Relaxed surfaces of CV7HfSc7O32 (Fmm2)

Miller indices refer to the conventional cell with roughly a = 13.5 Å, b = 13.5 Å, c = 12.0 Å. A slab's termination, or an adsorbate's site, needn't be the most stable one. Unless it was free, the lattice is the bulk crystal's, which may come from another functional.

A (010) slab (2 C, 2 Hf, 64 O, 14 Sc and 14 V atoms), relaxed in r2SCAN with the first 40 atoms held:
96
Lattice="9.0535 0 0 0.9946 8.9987 0 0 0 27.7334" pbc="T T F"
Sc 1.898 7.99 12.026
O 3.74 3.992 12.078
V 3.968 5.679 12.065
O 5.669 5.72 12.078
O 0.742 6.185 12.138
O 3.819 8.94 12.138
V 4.525 0.002 12.169
O 4.772 1.686 12.199
Sc 2.508 2.254 12.169
O 7.848 4.441 12.199
V 9.549 4.501 12.169
Sc 7.532 6.753 12.169
O 0.645 1.22 12.26
V 7.997 1.18 12.272
Sc 5.928 3.49 12.312
O 8.764 8.492 12.26
O 3.334 6.386 13.445
O 7.202 2.068 13.511
O 1.263 3.712 13.468
O 6.22 8.151 13.468
O 2.863 1.906 14.232
O 7.839 6.362 14.232
O 1.782 8.119 14.223
O 5.558 3.903 14.429
V 3.55 1.054 15.53
O 5.22 1.13 15.53
O 0.387 1.613 15.53
Sc 6.79 2.528 15.53
Sc 1.67 3.332 15.53
O 8.351 3.935 15.53
O 3.567 4.485 15.53
C 4.978 4.55 15.53
O 1.286 5.61 15.53
V 8.611 5.586 15.53
O 5.198 5.946 15.53
Hf 3.121 6.625 15.53
Sc 6.553 7.704 15.53
O 4.331 8.337 15.53
O 8.403 8.791 15.53
V 1.034 8.955 15.53
O 2.681 1.883 7.524
O 7.882 6.54 7.524
O 5.983 3.429 7.596
O 1.467 8.472 7.835
O 5.298 1.029 8.632
O 8.443 3.846 8.632
O 1.27 5.624 8.595
O 4.318 8.354 8.595
V 3.535 1.055 8.674
O 3.431 4.203 8.688
V 5.118 4.394 8.71
V 8.611 5.601 8.674
O 5.493 6.051 8.688
O 7.533 0.065 8.85
O 9.156 1.518 8.85
C 8.95 0.115 8.851
Hf 7.095 2.187 8.915
Sc 1.575 3.176 8.872
Sc 2.606 7.199 8.865
Sc 6.718 7.782 8.872
O 1.456 8.484 10.036
O 2.826 1.796 10.07
O 5.813 3.619 10.116
O 7.952 6.387 10.07
O 3.165 6.575 10.826
O 7.318 1.938 10.936
O 1.219 3.648 10.875
O 6.288 8.188 10.875
O 5.559 3.902 16.629
O 2.852 1.909 16.823
O 7.837 6.374 16.823
O 1.807 8.091 16.807
O 7.224 2.043 17.522
O 1.266 3.731 17.603
O 3.326 6.395 17.64
O 6.2 8.15 17.603
Sc 5.971 3.442 18.65
Sc 2.477 2.271 18.84
Sc 7.519 6.786 18.84
Sc 1.99 7.887 18.837
O 0.652 1.186 18.922
V 7.968 1.212 18.876
O 8.797 8.481 18.922
O 4.759 1.688 18.955
V 0.518 4.473 18.979
O 7.848 4.454 18.955
V 5.545 8.975 18.979
O 3.792 3.945 19.083
V 3.982 5.663 19.057
O 5.71 5.663 19.083
O 0.688 6.2 19.076
O 3.81 8.996 19.076
O 7.23 2.036 20.08
O 1.275 3.57 20.149
O 6.36 8.123 20.149
O 3.175 6.564 20.191

A (110) slab (3 C, 3 Hf, 96 O, 21 Sc and 21 V atoms), relaxed in r2SCAN with the first 87 atoms held:
144
Lattice="9.5227 0 0 0 12.0799 0 0 0 31.1991" pbc="T T F"
O 3.288 3.4 11.741
O 8.131 6.519 11.694
O 6.249 8.573 11.747
O 1.449 11.59 11.74
O 8.003 0.479 11.822
O 6.202 2.776 11.794
O 1.495 5.55 11.786
O 3.329 9.362 11.782
O 3.81 0.943 12.261
O 0.901 1.923 12.272
O 8.59 4.112 12.323
O 0.964 7.963 12.336
O 8.634 10.152 12.28
O 5.699 10.899 12.299
O 5.554 5.24 12.445
O 4.001 7.002 12.451
Sc 0.015 0.006 13.224
V 0.015 3.022 13.224
Sc 4.776 3.393 13.224
Sc 0.015 6.046 13.224
C 4.776 6.108 13.224
Hf 4.776 8.893 13.224
V 0.015 9.062 13.224
V 4.776 12.021 13.224
O 3.999 5.24 14.004
O 5.552 7.002 13.998
O 0.963 4.112 14.126
O 8.589 7.963 14.113
O 5.743 0.943 14.188
O 8.652 1.923 14.176
O 0.919 10.152 14.169
O 3.853 10.899 14.15
O 1.55 0.479 14.627
O 3.351 2.776 14.655
O 6.265 3.4 14.708
O 8.058 5.55 14.663
O 3.304 8.573 14.701
O 6.224 9.362 14.667
O 8.104 11.59 14.709
O 1.422 6.519 14.755
V 2.476 1.583 15.532
Sc 2.504 4.685 15.504
Sc 7.097 7.408 15.538
V 7.182 4.457 15.623
V 7.147 10.497 15.588
Sc 7.232 1.368 15.672
V 2.33 7.623 15.678
Sc 2.302 10.725 15.706
O 3.384 0.479 16.455
O 1.503 2.533 16.509
O 8.105 3.322 16.543
O 6.225 5.55 16.502
O 8.064 9.44 16.502
O 6.271 11.59 16.547
O 3.256 6.519 16.583
O 1.456 8.816 16.555
O 3.887 4.112 17.041
O 8.587 6.983 17.023
O 5.677 7.963 17.034
O 5.741 1.923 17.097
O 0.953 4.859 17.06
O 3.844 10.152 17.085
O 8.777 0.962 17.213
O 0.808 11.28 17.206
Sc 4.792 0.006 17.986
C 0.03 0.068 17.986
Hf 0.03 2.853 17.986
V 4.792 3.022 17.986
V 0.03 5.981 17.986
Sc 4.792 6.046 17.986
V 4.792 9.062 17.986
Sc 0.03 9.433 17.986
O 0.806 0.962 18.759
O 8.775 11.28 18.766
O 3.842 1.923 18.875
O 5.696 4.112 18.93
O 8.63 4.859 18.912
O 0.996 6.983 18.949
O 3.906 7.963 18.938
O 5.739 10.152 18.887
O 1.478 3.322 19.429
O 6.327 6.519 19.388
O 8.127 8.816 19.416
O 3.312 11.59 19.424
O 8.081 2.533 19.463
O 3.358 5.55 19.47
O 1.519 9.44 19.47
O 0.341 4.377 7.549
O 9.24 7.485 7.705
O 8.894 0.977 7.757
O 0.677 11.148 7.789
V 0.064 5.947 8.399
C 0.02 12.076 8.501
Hf 0.027 2.68 8.619
Sc 9.492 9.426 8.566
O 0.893 0.851 9.327
O 8.67 11.323 9.345
O 8.369 5.377 9.424
O 1.358 6.362 9.398
O 1.655 3.18 9.78
O 7.865 8.935 9.767
O 7.976 2.774 9.871
O 1.554 9.202 9.864
O 6.169 6.513 10.011
O 3.256 11.527 9.953
O 6.191 0.516 10.057
O 3.537 5.541 10.173
V 7.166 7.606 10.72
V 2.435 4.485 10.768
V 2.375 10.447 10.807
Sc 7.306 10.783 10.808
Sc 2.283 1.299 10.857
V 7.088 1.613 10.883
Sc 7.105 4.795 11.017
Sc 2.429 7.296 11
O 6.151 0.425 19.578
Sc 2.223 1.432 20.209
Sc 7.373 10.648 20.197
Sc 2.339 7.559 20.339
V 7.2 7.651 20.346
V 2.445 4.443 20.402
Sc 7.25 4.527 20.352
V 2.463 10.496 20.431
V 7.088 1.555 20.47
O 3.337 3.338 21.199
O 6.273 8.696 21.178
O 3.35 9.373 21.243
O 6.257 2.74 21.263
O 8.023 6.423 21.309
O 7.971 0.373 21.397
O 1.638 5.643 21.387
O 1.604 11.723 21.353
O 1.036 2.032 21.864
O 8.543 4.031 21.924
O 1.056 8.047 21.93
O 8.565 10.059 21.86
Sc 0.037 6.041 22.63
Sc 0.042 -0.001 22.654
V 0.052 3.019 22.904
V 0.017 9.06 22.898
O 0.722 4.335 23.745
O 8.856 7.741 23.727
O 8.931 1.691 23.761
O 0.672 10.384 23.755

A (101) slab (3 C, 3 Hf, 96 O, 21 Sc and 21 V atoms), relaxed in r2SCAN with the first 50 atoms held:
144
Lattice="9.0535 0 0 0 13.4458 0 0 0 27.8206" pbc="T T F"
Sc 1.766 0 11.322
Sc 5.558 6.723 11.999
Sc 5.7 0 12.126
Sc 0.904 3.219 12.284
Sc 0.904 10.227 12.284
O 5.225 4.661 12.446
O 0.788 5.415 12.414
O 0.788 8.03 12.414
O 5.225 8.785 12.446
O 5.292 2.062 12.506
O 5.292 11.384 12.506
O 3.336 6.723 12.632
O 3.327 0 12.729
O 0.534 1.101 12.697
O 0.534 12.345 12.697
O 7.77 3.452 12.786
O 7.77 9.994 12.786
O 7.408 6.723 13.086
O 2.824 3.331 13.235
V 0.039 6.723 13.25
O 2.824 10.115 13.235
O 7.596 0 13.279
C 9.008 0 13.344
V 4.525 3.361 13.295
V 4.525 10.084 13.295
V 3.55 6.723 14.347
V 3.587 0 14.38
O 5.315 0 14.405
O 5.22 6.723 14.424
O 0.645 3.452 14.514
V 7.997 3.465 14.473
O 0.645 9.994 14.514
V 7.997 9.981 14.473
O 0.174 0 14.74
O 0.387 6.723 14.906
O 4.772 3.392 14.979
O 4.772 10.054 14.979
O 2.815 1.298 15.157
O 7.364 2.085 15.18
O 2.863 5.425 15.2
O 2.863 8.021 15.2
O 7.364 11.36 15.18
O 2.815 12.148 15.157
Hf 7.15 0 15.419
O 7.202 4.703 15.361
O 7.202 8.743 15.361
Sc 2.508 3.361 15.548
Sc 2.508 10.084 15.548
Sc 6.79 6.723 15.821
Sc 1.529 0 16.499
O 4.836 1.456 7.794
O 0.183 1.988 7.834
O 0.183 11.458 7.834
O 4.836 11.99 7.794
O 0.223 4.698 7.857
O 0.223 8.748 7.857
Sc 0.587 0 7.971
Sc 0.557 6.723 8.03
Sc 4.96 3.468 8.117
Sc 4.96 9.978 8.117
O 7.431 6.723 8.196
O 2.523 0 8.274
O 7.393 0 8.266
O 4.735 5.605 8.293
O 4.735 7.841 8.293
O 2.859 3.334 8.383
O 2.859 10.111 8.383
V 4.24 0 8.504
O 6.91 3.407 8.613
V 8.647 3.354 8.636
O 6.91 10.039 8.613
V 8.647 10.092 8.636
O 2.223 6.723 8.859
C 4.578 6.723 8.877
V 7.491 6.723 9.84
V 7.566 0 9.891
O 0.256 0 9.958
V 2.981 3.251 10.033
V 2.981 10.195 10.033
O 4.723 3.243 10.111
O 0.129 6.723 10.116
O 4.723 10.203 10.111
O 4.475 0 10.197
O 4.321 6.723 10.207
O 8.837 3.348 10.378
O 8.837 10.098 10.378
O 6.741 5.409 10.635
O 6.741 8.037 10.635
O 6.88 1.309 10.749
O 6.88 12.137 10.749
O 2.376 4.628 10.772
Hf 2.109 6.723 10.826
O 2.376 8.818 10.772
O 2.146 1.992 10.873
O 2.146 11.454 10.873
Sc 6.631 3.365 10.995
Sc 6.631 10.081 10.995
Sc 1.469 6.723 16.567
Sc 5.859 3.442 16.765
Sc 5.859 10.003 16.765
O 5.786 1.326 16.909
O 1.229 4.635 16.928
O 1.229 8.811 16.928
O 5.786 12.12 16.909
O 1.248 2.018 16.96
O 1.248 11.427 16.96
O 8.289 0 17.278
O 5.759 5.638 17.324
O 5.759 7.807 17.324
O 3.743 3.394 17.436
O 3.743 10.052 17.436
O 3.306 0 17.619
V 5.055 0 17.695
V 0.485 3.347 17.713
O 7.786 3.39 17.672
V 0.485 10.099 17.713
O 7.786 10.056 17.672
O 2.966 6.723 17.814
O 8.579 6.723 17.8
C 5.54 6.723 18.019
V 8.455 0 19.047
O 1.104 0 19.214
O 5.649 3.31 19.177
V 3.938 3.362 19.168
O 5.242 6.723 19.227
V 3.938 10.084 19.168
O 5.649 10.136 19.177
O 5.191 0 19.336
O 0.656 3.404 19.362
O 0.656 10.042 19.362
V 8.563 6.723 19.526
Sc 3.043 0 19.638
Hf 3.096 6.723 19.639
Sc 7.607 3.385 19.703
Sc 7.607 10.06 19.703
O 7.837 1.362 19.829
O 7.837 12.084 19.829
O 3.313 1.988 19.926
O 3.313 11.458 19.926
O 3.411 4.735 20.027
O 3.411 8.71 20.027
O 7.784 5.333 20.141
O 1.14 6.723 20.098
O 7.784 8.113 20.141
